Tetragonal Li2CrTe2 from first principles

This crystal was derived from Li2VSe2 (P-4m2; itself a randomly generated crystal) by replacing Se by Te, then replacing V by Cr.

PBE: plane-wave DFT (GPAW), gave the structure
PET-OMat-S: machine-learned potential, relaxed for itself

Computing times, on virtual CPUs of a shared server
Method | k-points | One run
PBE (GPAW) | 8×8×6 | 1.7 min on 2 CPUs
rSCAN (VASP) | 8×8×6 | not given
HSE03 (VASP) | 5×5×3 | not given
PET-OMat-S | n/a | under 1 s on 1 CPU
One run is the wall time to compute the 5-atom cell from scratch, at fixed geometry with those k-points, plus any analysis of its bands, orbitals and charges, which differs between methods.

The density of states is a broadened average over interpolated bands, and can be 20% or more from the value at the Fermi level itself. Bulk Li2CrTe2 was computed with parallel spins. At its relaxed geometry under PBE, the lower of two antiparallel starts ends about 25 meV per magnetic atom higher, and no other order was tried.

data_Li2CrTe2
_symmetry_space_group_name_H-M 'P-4m2'
_symmetry_Int_Tables_number 115
_cell_length_a 4.457
_cell_length_b 4.457
_cell_length_c 6.658
_cell_angle_alpha 90
_cell_angle_beta 90
_cell_angle_gamma 90
loop_
_atom_site_label
_atom_site_fract_x
_atom_site_fract_y
_atom_site_fract_z
Li1 0 0 0.5
Li2 0 0 0
Cr1 0.5 0.5 0.5
Te1 0 0.5 0.2591

Formation energy (eV/atom): PBE gives −0.539, PET-OMat-S gives −0.549
Spin moment per atom (μB): PBE gives 0.80
Volume per atom (Å³): PBE gives 26.44, PET-OMat-S gives 26.61
Bulk modulus (GPa): PET-OMat-S gives 22
Density of states at E_F (states/eV per atom): PBE gives 0.41

It has no band gap in PBE, and the states at the Fermi level are mainly Cr d.

At 0 K, PET-OMat-S finds no imaginary vibration in a supercell of 40 atoms.